Relaxed structures: Pnma Ru4Si3(001) on P63mc AlN(11-20)

4 cells of Ru4Si3(001) on 3 of AlN(11-20), with [100] along [0001]; the film is strained by +0.5% and −3.9% in the plane and +1.8% along its normal. The learned potential PET-MAD placed the film on the substrate, for up to three pairs of terminations. DFT then relaxed up to 6 Å on each side of the interface, with the rest of the substrate held and the rest of the film rigid, and the same atoms of each slab alone.

The interface (72 Al, 72 N, 64 Ru and 48 Si atoms), relaxed in r2SCAN+rVV10:
256
Lattice="4.9718 0 0 0 16.1163 0 0 0 48" pbc="T T F"
N 3.107 0.896 6.585
N 0.623 4.478 6.585
N 3.107 6.269 6.585
N 0.623 9.85 6.585
N 3.107 11.641 6.585
N 0.623 15.223 6.585
Al 4.869 0.734 6.756
Al 2.385 4.64 6.753
Al 4.869 6.106 6.756
Al 2.385 10.012 6.753
Al 4.869 11.478 6.756
Al 2.385 15.384 6.753
N 0.591 1.79 8.105
Al 2.488 1.804 8.068
Al 0.001 3.568 8.067
N 3.077 3.582 8.103
N 0.591 7.162 8.105
Al 2.488 7.176 8.068
Al 0.001 8.94 8.067
N 3.077 8.954 8.103
N 0.591 12.534 8.105
Al 2.488 12.548 8.068
Al 0.001 14.312 8.067
N 3.077 14.327 8.103
N 3.063 0.905 9.661
Al 4.963 0.891 9.68
N 0.577 4.468 9.66
Al 2.478 4.482 9.679
N 3.063 6.277 9.661
Al 4.963 6.263 9.68
N 0.577 9.84 9.66
Al 2.478 9.854 9.679
N 3.063 11.649 9.661
Al 4.963 11.635 9.68
N 0.577 15.212 9.66
Al 2.478 15.226 9.679
N 0.582 1.79 11.213
Al 2.478 1.794 11.215
N 3.068 3.582 11.212
Al 4.963 3.579 11.215
N 0.582 7.162 11.213
Al 2.478 7.166 11.215
N 3.068 8.954 11.212
Al 4.963 8.951 11.215
N 0.582 12.534 11.213
Al 2.478 12.538 11.215
N 3.068 14.326 11.212
Al 4.963 14.323 11.215
N 3.066 0.895 12.761
Al 4.963 0.895 12.761
N 0.58 4.477 12.761
Al 2.478 4.477 12.761
N 3.066 6.267 12.761
Al 4.963 6.267 12.761
N 0.58 9.849 12.761
Al 2.478 9.849 12.761
N 3.066 11.64 12.761
Al 4.963 11.64 12.761
N 0.58 15.221 12.761
Al 2.478 15.221 12.761
N 0.58 1.791 14.312
Al 2.478 1.791 14.312
N 3.066 3.581 14.312
Al 4.963 3.581 14.312
N 0.58 7.163 14.312
Al 2.478 7.163 14.312
N 3.066 8.954 14.312
Al 4.963 8.954 14.312
N 0.58 12.535 14.312
Al 2.478 12.535 14.312
N 3.066 14.326 14.312
Al 4.963 14.326 14.312
N 3.066 0.895 15.863
Al 4.963 0.895 15.863
N 0.58 4.477 15.863
Al 2.478 4.477 15.863
N 3.066 6.267 15.863
Al 4.963 6.267 15.863
N 0.58 9.849 15.863
Al 2.478 9.849 15.863
N 3.066 11.64 15.863
Al 4.963 11.64 15.863
N 0.58 15.221 15.863
Al 2.478 15.221 15.863
N 0.58 1.791 17.414
Al 2.478 1.791 17.414
N 3.066 3.581 17.414
Al 4.963 3.581 17.414
N 0.58 7.163 17.414
Al 2.478 7.163 17.414
N 3.066 8.954 17.414
Al 4.963 8.954 17.414
N 0.58 12.535 17.414
Al 2.478 12.535 17.414
N 3.066 14.326 17.414
Al 4.963 14.326 17.414
N 3.068 11.638 18.946
N 3.063 0.906 18.977
Al 4.965 0.904 18.986
N 0.576 4.455 18.983
Al 2.477 4.462 18.983
N 3.066 6.252 18.959
Al 4.963 6.25 18.955
N 0.58 9.853 18.957
Al 2.475 9.851 18.954
Al 4.96 11.639 18.953
N 0.578 15.227 18.973
Al 2.477 15.227 18.968
Al 2.476 1.782 20.541
N 0.586 7.162 20.481
Al 2.476 7.164 20.495
N 3.066 8.943 20.484
Al 4.957 8.94 20.498
N 0.586 12.538 20.498
Al 2.48 12.542 20.489
N 3.064 14.327 20.507
Al 4.958 14.323 20.519
N 0.572 1.77 20.575
N 3.056 3.585 20.556
Al 4.96 3.578 20.561
Al 4.966 6.308 22.035
N 0.588 9.815 22.041
Al 2.47 9.867 22.022
N 3.093 11.617 21.978
Al 4.963 11.567 21.996
N 3.064 0.812 22.087
Al 4.951 0.861 22.15
N 0.589 4.545 22.081
Al 2.474 4.515 22.135
N 3.084 6.313 22.076
Al 2.471 15.142 22.107
N 0.58 15.17 22.123
Al 2.448 1.82 23.493
N 0.637 7.257 23.51
N 3.107 14.115 23.52
N 0.595 1.899 23.597
N 3.107 3.516 23.555
Al 2.517 7.357 23.551
N 3.082 9.11 23.573
N 0.64 12.325 23.58
Al 2.537 12.349 23.616
Al 4.952 14.092 23.552
Al 4.915 3.771 23.653
Al 4.915 9.014 23.652
Si 0.586 11.204 25.104
Si 0.557 6.655 25.207
Si 0.6 2.167 25.391
Ru 3.047 10.565 25.438
Ru 3.079 14.785 25.527
Ru 3.063 2.754 25.693
Ru 3.131 6.323 25.715
Si 0.598 14.919 25.769
Ru 0.308 4.504 26.157
Ru 0.067 8.708 26.38
Ru 4.733 12.747 26.647
Si 2.267 0.627 26.703
Si 2.347 12.71 26.655
Ru 4.647 0.66 26.885
Si 2.672 8.595 26.89
Si 2.635 4.57 27.137
Ru 1.435 10.729 27.649
Ru 1.465 6.666 27.742
Ru 1.429 2.559 27.867
Ru 1.478 14.684 27.873
Ru 3.995 6.729 28.226
Ru 3.923 10.636 28.162
Ru 3.97 2.847 28.264
Ru 3.936 14.707 28.348
Si 0.159 4.756 28.946
Si 0.137 8.717 28.906
Si 0.077 12.656 29.017
Si 0.081 0.648 29.219
Ru 2.515 0.667 29.429
Ru 2.439 8.669 29.435
Ru 2.439 12.659 29.45
Ru 2.44 4.723 29.518
Ru 0.699 2.642 30.523
Ru 0.674 6.689 30.511
Ru 0.655 10.684 30.464
Si 3.177 10.664 30.529
Ru 0.706 14.746 30.522
Si 3.197 2.687 30.561
Si 3.202 6.71 30.556
Si 3.171 14.699 30.581
Si 1.52 0.64 31.741
Si 1.52 4.669 31.741
Si 1.52 8.698 31.741
Si 1.52 12.728 31.741
Ru 4.071 0.629 31.828
Ru 4.071 4.658 31.828
Ru 4.071 8.687 31.828
Ru 4.071 12.716 31.828
Ru 2.351 2.648 32.854
Si 4.903 2.636 32.942
Ru 2.351 6.677 32.854
Si 4.903 6.665 32.942
Ru 2.351 10.706 32.854
Si 4.903 10.694 32.942
Ru 2.351 14.735 32.854
Si 4.903 14.723 32.942
Si 3.241 0.631 34.138
Si 3.241 4.66 34.138
Si 3.241 8.689 34.138
Si 3.241 12.718 34.138
Ru 0.773 0.628 34.192
Ru 0.773 4.657 34.192
Ru 0.773 8.686 34.192
Ru 0.773 12.715 34.192
Ru 3.98 2.645 35.204
Ru 3.98 6.674 35.204
Ru 3.98 10.703 35.204
Ru 3.98 14.732 35.204
Si 1.373 2.648 35.644
Si 1.373 6.677 35.644
Si 1.373 10.706 35.644
Si 1.373 14.735 35.644
Ru 2.457 0.635 36.453
Ru 2.457 4.664 36.453
Ru 2.457 8.693 36.453
Ru 2.457 12.722 36.453
Ru 4.937 0.632 36.922
Ru 4.937 4.661 36.922
Ru 4.937 8.69 36.922
Ru 4.937 12.719 36.922
Si 3.889 2.646 37.826
Si 3.889 6.675 37.826
Si 3.889 10.704 37.826
Si 3.889 14.733 37.826
Ru 1.494 2.645 38.144
Ru 1.494 6.674 38.144
Ru 1.494 10.703 38.144
Ru 1.494 14.732 38.144
Ru 3.225 0.633 39.112
Ru 3.225 4.662 39.112
Ru 3.225 8.691 39.112
Ru 3.225 12.72 39.112
Si 0.746 0.63 39.222
Si 0.746 4.66 39.222
Si 0.746 8.689 39.222
Si 0.746 12.718 39.222
Ru 4.803 2.648 40.4
Ru 4.803 6.677 40.4
Ru 4.803 10.706 40.4
Ru 4.803 14.735 40.4
Si 2.394 2.65 40.465
Si 2.394 6.679 40.465
Si 2.394 10.708 40.465
Si 2.394 14.737 40.465
Ru 1.575 0.634 41.469
Si 3.998 0.635 41.489
Ru 1.575 4.663 41.469
Si 3.998 4.664 41.489
Ru 1.575 8.692 41.469
Si 3.998 8.693 41.489
Ru 1.575 12.721 41.469
Si 3.998 12.722 41.489

The strained slab of Pnma Ru4Si3(001) alone (64 Ru and 48 Si atoms), relaxed in r2SCAN+rVV10:
112
Lattice="4.9718 0 0 0 16.1163 0 0 0 30.24" pbc="T T F"
Si 0.661 2.508 7.132
Si 0.66 6.794 7.132
Si 0.66 10.566 7.132
Si 0.66 14.852 7.132
Ru 3.099 2.772 7.266
Ru 3.098 6.53 7.266
Ru 3.099 10.83 7.266
Ru 3.098 14.589 7.266
Ru 0.275 4.651 8.019
Ru 0.275 12.709 8.019
Si 2.315 0.622 8.14
Si 2.316 8.68 8.14
Ru 4.71 0.622 8.186
Ru 4.71 8.68 8.185
Si 2.77 4.651 8.639
Si 2.769 12.71 8.639
Ru 1.484 2.524 9.422
Ru 1.484 6.778 9.423
Ru 1.484 10.582 9.422
Ru 1.484 14.836 9.423
Ru 3.977 2.72 9.822
Ru 3.976 6.583 9.821
Ru 3.976 10.777 9.822
Ru 3.976 14.641 9.822
Si 0.152 4.652 10.527
Si 0.152 12.71 10.526
Si 0.151 0.623 10.594
Si 0.151 8.681 10.594
Ru 2.565 0.621 11.035
Ru 2.565 8.68 11.035
Ru 2.436 4.65 11.067
Ru 2.436 12.708 11.067
Ru 0.709 2.617 12.099
Ru 0.709 6.686 12.099
Ru 0.709 10.675 12.099
Ru 0.709 14.744 12.099
Si 3.216 2.655 12.151
Si 3.216 6.644 12.151
Si 3.216 10.713 12.151
Si 3.216 14.702 12.151
Si 1.538 0.63 13.332
Si 1.538 4.659 13.332
Si 1.538 8.688 13.332
Si 1.538 12.717 13.332
Ru 4.089 0.618 13.42
Ru 4.089 4.647 13.42
Ru 4.089 8.676 13.42
Ru 4.089 12.705 13.42
Ru 2.369 2.637 14.446
Ru 2.369 6.666 14.446
Ru 2.369 10.695 14.446
Ru 2.369 14.724 14.446
Si 4.921 2.625 14.534
Si 4.921 6.654 14.534
Si 4.921 10.683 14.534
Si 4.921 14.712 14.534
Si 3.259 0.62 15.73
Si 3.259 4.649 15.73
Si 3.259 8.678 15.73
Si 3.259 12.707 15.73
Ru 0.79 0.617 15.784
Ru 0.79 4.646 15.784
Ru 0.79 8.675 15.784
Ru 0.79 12.704 15.784
Ru 3.998 2.634 16.796
Ru 3.998 6.663 16.796
Ru 3.998 10.692 16.796
Ru 3.998 14.721 16.796
Si 1.391 2.637 17.236
Si 1.391 6.666 17.236
Si 1.391 10.695 17.236
Si 1.391 14.724 17.236
Ru 2.475 0.624 18.045
Ru 2.475 4.653 18.045
Ru 2.475 8.682 18.045
Ru 2.475 12.711 18.045
Ru 4.955 0.621 18.514
Ru 4.955 4.65 18.514
Ru 4.955 8.68 18.514
Ru 4.955 12.709 18.514
Si 3.907 2.636 19.418
Si 3.907 6.665 19.418
Si 3.907 10.694 19.418
Si 3.907 14.723 19.418
Ru 1.512 2.634 19.735
Ru 1.512 6.663 19.735
Ru 1.512 10.693 19.735
Ru 1.512 14.722 19.735
Ru 3.243 0.622 20.703
Ru 3.243 4.651 20.703
Ru 3.243 8.68 20.703
Ru 3.243 12.709 20.703
Si 0.764 0.62 20.814
Si 0.764 4.649 20.814
Si 0.764 8.678 20.814
Si 0.764 12.707 20.814
Ru 4.821 2.637 21.992
Ru 4.821 6.666 21.992
Ru 4.821 10.695 21.992
Ru 4.821 14.724 21.992
Si 2.412 2.639 22.057
Si 2.412 6.668 22.057
Si 2.412 10.697 22.057
Si 2.412 14.726 22.057
Ru 1.593 0.623 23.061
Si 4.016 0.624 23.08
Ru 1.593 4.652 23.061
Si 4.016 4.653 23.08
Ru 1.593 8.681 23.061
Si 4.016 8.682 23.08
Ru 1.593 12.71 23.061
Si 4.016 12.711 23.08

The interface (72 Al, 72 N, 64 Ru and 48 Si atoms), relaxed in r2SCAN+rVV10:
256
Lattice="4.9718 0 0 0 16.1163 0 0 0 50.4" pbc="T T F"
N 3.107 0.896 7.682
N 0.623 4.478 7.683
N 3.107 6.269 7.682
N 0.623 9.85 7.683
N 3.107 11.641 7.682
N 0.623 15.223 7.683
Al 4.869 0.734 7.853
Al 2.385 4.64 7.85
Al 4.869 6.106 7.853
Al 2.385 10.012 7.85
Al 4.869 11.478 7.853
Al 2.385 15.384 7.85
N 0.591 1.79 9.203
Al 2.488 1.804 9.165
Al 0.001 3.568 9.164
N 3.077 3.582 9.201
N 0.591 7.162 9.203
Al 2.488 7.176 9.165
Al 0.001 8.94 9.164
N 3.077 8.954 9.201
N 0.591 12.534 9.203
Al 2.488 12.548 9.165
Al 0.001 14.312 9.164
N 3.077 14.327 9.201
N 3.063 0.905 10.758
Al 4.963 0.891 10.777
N 0.577 4.468 10.758
Al 2.478 4.482 10.776
N 3.063 6.277 10.758
Al 4.963 6.263 10.777
N 0.577 9.84 10.758
Al 2.478 9.854 10.776
N 3.063 11.649 10.758
Al 4.963 11.635 10.777
N 0.577 15.212 10.758
Al 2.478 15.226 10.776
N 0.582 1.79 12.31
Al 2.478 1.794 12.312
N 3.068 3.582 12.31
Al 4.963 3.579 12.312
N 0.582 7.162 12.31
Al 2.478 7.166 12.312
N 3.068 8.954 12.31
Al 4.963 8.951 12.312
N 0.582 12.534 12.31
Al 2.478 12.538 12.312
N 3.068 14.326 12.31
Al 4.963 14.323 12.312
N 3.066 0.895 13.859
Al 4.963 0.895 13.859
N 0.58 4.477 13.859
Al 2.478 4.477 13.859
N 3.066 6.267 13.859
Al 4.963 6.267 13.859
N 0.58 9.849 13.859
Al 2.478 9.849 13.859
N 3.066 11.64 13.859
Al 4.963 11.64 13.859
N 0.58 15.221 13.859
Al 2.478 15.221 13.859
N 0.58 1.791 15.41
Al 2.478 1.791 15.41
N 3.066 3.581 15.41
Al 4.963 3.581 15.41
N 0.58 7.163 15.41
Al 2.478 7.163 15.41
N 3.066 8.954 15.41
Al 4.963 8.954 15.41
N 0.58 12.535 15.41
Al 2.478 12.535 15.41
N 3.066 14.326 15.41
Al 4.963 14.326 15.41
N 3.066 0.895 16.96
Al 4.963 0.895 16.96
N 0.58 4.477 16.96
Al 2.478 4.477 16.96
N 3.066 6.267 16.96
Al 4.963 6.267 16.96
N 0.58 9.849 16.96
Al 2.478 9.849 16.96
N 3.066 11.64 16.96
Al 4.963 11.64 16.96
N 0.58 15.221 16.96
Al 2.478 15.221 16.96
N 0.58 1.791 18.511
Al 2.478 1.791 18.511
N 3.066 3.581 18.511
Al 4.963 3.581 18.511
N 0.58 7.163 18.511
Al 2.478 7.163 18.511
N 3.066 8.954 18.511
Al 4.963 8.954 18.511
N 0.58 12.535 18.511
Al 2.478 12.535 18.511
N 3.066 14.326 18.511
Al 4.963 14.326 18.511
N 0.584 4.487 20.038
Al 2.476 4.485 20.043
N 3.066 0.884 20.063
Al 4.964 0.888 20.061
N 3.065 6.271 20.062
Al 4.962 6.274 20.058
N 0.576 9.858 20.065
Al 2.474 9.86 20.062
Al 4.96 11.65 20.082
N 3.058 11.656 20.084
N 0.578 15.211 20.068
Al 2.477 15.208 20.077
N 0.585 1.799 21.59
Al 2.477 1.794 21.6
Al 0 3.583 21.577
N 3.079 3.577 21.575
N 0.577 7.18 21.593
Al 2.47 7.179 21.61
N 3.063 8.96 21.604
Al 4.957 8.96 21.616
Al 4.958 14.327 21.622
N 0.563 12.524 21.656
Al 2.466 12.525 21.668
N 3.055 14.331 21.657
N 0.618 4.509 23.069
Al 2.488 4.533 23.071
Al 4.962 6.261 23.139
N 0.577 15.313 23.145
N 3.079 0.924 23.187
Al 4.967 0.976 23.183
N 3.076 6.291 23.153
N 0.577 9.813 23.204
Al 2.463 9.807 23.165
N 3.058 11.577 23.213
Al 2.457 15.25 23.211
Al 4.949 11.619 23.256
N 0.649 1.981 24.6
Al 2.482 1.957 24.623
N 3.153 3.707 24.61
Al 4.918 14.335 24.558
Al 0.085 3.74 24.691
N 0.588 7.043 24.687
Al 0.019 8.795 24.71
N 3.088 8.845 24.666
N 0.602 12.652 24.655
N 3.065 14.256 24.681
Al 2.42 7.056 24.777
Al 2.403 12.388 24.777
Si 3.012 4.756 26.078
Si 2.812 9.541 26.287
Ru 0.607 5.565 26.528
Si 3.062 14.085 26.475
Ru 0.618 1.457 26.685
Ru 0.59 13.589 26.806
Si 3.156 1.427 26.933
Ru 0.46 9.744 26.942
Ru 2.656 11.688 27.317
Si 4.767 3.566 27.728
Si 4.857 7.565 27.836
Ru 2.397 7.689 27.828
Si 4.737 15.615 27.775
Ru 2.315 3.56 27.976
Si 4.908 11.706 28.001
Ru 2.308 15.614 28.074
Si 1.474 5.616 28.945
Ru 3.974 1.547 29.141
Si 1.42 1.567 29.119
Ru 3.968 5.614 29.098
Si 1.561 9.512 29.121
Si 1.52 13.588 29.098
Ru 3.954 9.661 29.248
Ru 3.985 13.591 29.205
Ru 0.913 11.571 30.116
Ru 0.642 3.59 30.185
Ru 0.704 7.568 30.163
Ru 0.631 15.634 30.227
Si 3.226 3.584 30.405
Si 3.276 7.587 30.436
Si 3.219 15.651 30.465
Si 3.474 11.606 30.651
Ru 2.268 5.579 31.346
Ru 2.268 1.562 31.38
Ru 2.272 9.544 31.436
Ru 2.272 13.641 31.407
Ru 4.751 1.536 31.851
Ru 4.751 5.566 31.851
Ru 4.751 9.595 31.851
Ru 4.751 13.624 31.851
Si 0.866 3.552 32.657
Si 0.866 7.581 32.657
Si 0.866 11.61 32.657
Si 0.866 15.639 32.657
Ru 3.23 3.55 33.099
Ru 3.23 7.579 33.099
Ru 3.23 11.608 33.099
Ru 3.23 15.637 33.099
Ru 1.461 1.538 34.108
Ru 1.461 5.567 34.108
Ru 1.461 9.596 34.108
Ru 1.461 13.626 34.108
Si 3.966 1.535 34.167
Si 3.966 5.564 34.167
Si 3.966 9.593 34.167
Si 3.966 13.622 34.167
Ru 4.854 3.549 35.449
Si 2.303 3.56 35.362
Si 2.303 7.589 35.362
Ru 4.854 7.578 35.449
Si 2.303 11.618 35.362
Ru 4.854 11.607 35.449
Si 2.303 15.647 35.362
Ru 4.854 15.636 35.449
Ru 3.134 1.538 36.475
Ru 3.134 5.568 36.475
Ru 3.134 9.597 36.475
Ru 3.134 13.626 36.475
Si 0.714 1.527 36.563
Si 0.714 5.556 36.563
Si 0.714 9.585 36.563
Si 0.714 13.614 36.563
Ru 1.556 3.548 37.813
Si 4.024 3.551 37.759
Ru 1.556 7.577 37.813
Si 4.024 7.58 37.759
Ru 1.556 11.606 37.813
Si 4.024 11.609 37.759
Ru 1.556 15.635 37.813
Si 4.024 15.638 37.759
Ru 4.75 1.534 38.829
Ru 4.75 5.563 38.829
Ru 4.75 9.592 38.829
Ru 4.75 13.621 38.829
Si 2.117 1.534 39.338
Si 2.117 5.564 39.338
Si 2.117 9.593 39.338
Si 2.117 13.622 39.338
Ru 3.256 3.55 40.057
Ru 3.256 7.579 40.057
Ru 3.256 11.608 40.057
Ru 3.256 15.637 40.057
Ru 0.774 3.548 40.482
Ru 0.774 7.577 40.482
Ru 0.774 11.606 40.482
Ru 0.774 15.635 40.482
Si 4.619 1.534 41.363
Si 4.619 5.564 41.363
Si 4.619 9.593 41.363
Si 4.619 13.622 41.363
Ru 2.248 1.535 41.823
Ru 2.248 5.564 41.823
Ru 2.248 9.593 41.823
Ru 2.248 13.622 41.823
Ru 4.14 3.55 42.668
Ru 4.14 7.579 42.668
Ru 4.14 11.608 42.668
Ru 4.14 15.637 42.668
Si 1.597 3.551 42.781
Si 1.597 7.58 42.781
Si 1.597 11.609 42.781
Si 1.597 15.638 42.781

The strained slab of Pnma Ru4Si3(001) alone (64 Ru and 48 Si atoms), relaxed in r2SCAN+rVV10:
112
Lattice="4.9718 0 0 0 16.1163 0 0 0 30.24" pbc="T T F"
Ru 0.608 1.545 7.141
Si 3.143 1.544 7.097
Ru 0.608 5.574 7.141
Si 3.143 5.574 7.097
Ru 0.608 9.603 7.141
Si 3.143 9.603 7.097
Ru 0.608 13.632 7.141
Si 3.143 13.632 7.097
Ru 2.319 3.559 8.107
Ru 2.319 7.588 8.107
Ru 2.319 11.617 8.107
Ru 2.319 15.646 8.107
Si 4.747 3.559 8.164
Si 4.747 7.588 8.164
Si 4.747 11.617 8.164
Si 4.747 15.646 8.164
Si 1.426 1.544 9.409
Si 1.426 5.574 9.409
Si 1.426 9.603 9.409
Si 1.426 13.632 9.409
Ru 3.9 1.545 9.464
Ru 3.9 5.573 9.464
Ru 3.9 9.603 9.464
Ru 3.9 13.631 9.464
Ru 0.697 3.559 10.451
Ru 0.697 7.588 10.451
Ru 0.697 11.617 10.451
Ru 0.697 15.646 10.451
Si 3.274 3.559 10.825
Si 3.274 7.588 10.825
Si 3.274 11.617 10.826
Si 3.274 15.646 10.825
Ru 2.229 1.544 11.71
Ru 2.229 5.573 11.71
Ru 2.229 9.602 11.71
Ru 2.229 13.632 11.71
Ru 4.715 1.545 12.173
Ru 4.715 5.574 12.173
Ru 4.715 9.603 12.173
Ru 4.715 13.632 12.173
Si 0.83 3.56 12.98
Si 0.83 7.589 12.98
Si 0.83 11.618 12.98
Si 0.83 15.647 12.98
Ru 3.194 3.558 13.421
Ru 3.194 7.587 13.421
Ru 3.194 11.617 13.421
Ru 3.194 15.646 13.421
Ru 1.425 1.547 14.431
Ru 1.425 5.576 14.431
Ru 1.425 9.605 14.431
Ru 1.425 13.634 14.431
Si 3.93 1.544 14.489
Si 3.93 5.572 14.489
Si 3.93 9.602 14.489
Si 3.93 13.631 14.489
Si 2.267 3.568 15.684
Si 2.267 7.598 15.684
Si 2.267 11.627 15.684
Si 2.267 15.656 15.684
Ru 4.818 3.557 15.771
Ru 4.818 7.586 15.771
Ru 4.818 11.615 15.771
Ru 4.818 15.644 15.771
Ru 3.098 1.547 16.798
Ru 3.098 5.576 16.798
Ru 3.098 9.605 16.798
Ru 3.098 13.634 16.798
Si 0.678 1.535 16.886
Si 0.678 5.564 16.886
Si 0.678 9.593 16.886
Si 0.678 13.622 16.886
Ru 1.519 3.556 18.136
Si 3.988 3.559 18.082
Ru 1.519 7.585 18.136
Si 3.988 7.588 18.082
Ru 1.519 11.614 18.136
Si 3.988 11.617 18.082
Ru 1.519 15.643 18.136
Si 3.988 15.646 18.082
Ru 4.714 1.542 19.152
Ru 4.714 5.572 19.152
Ru 4.714 9.601 19.152
Ru 4.714 13.63 19.152
Si 2.081 1.543 19.66
Si 2.081 5.572 19.66
Si 2.081 9.601 19.66
Si 2.081 13.63 19.66
Ru 3.22 3.558 20.379
Ru 3.22 7.587 20.379
Ru 3.22 11.616 20.379
Ru 3.22 15.645 20.379
Ru 0.738 3.557 20.804
Ru 0.738 7.586 20.804
Ru 0.738 11.615 20.804
Ru 0.738 15.644 20.804
Si 4.583 1.543 21.686
Si 4.583 5.572 21.686
Si 4.583 9.601 21.686
Si 4.583 13.63 21.686
Ru 2.212 1.543 22.146
Ru 2.212 5.572 22.146
Ru 2.212 9.601 22.146
Ru 2.212 13.631 22.146
Ru 4.104 3.558 22.991
Ru 4.104 7.587 22.991
Ru 4.104 11.616 22.991
Ru 4.104 15.645 22.991
Si 1.561 3.559 23.104
Si 1.561 7.588 23.104
Si 1.561 11.617 23.104
Si 1.561 15.646 23.104
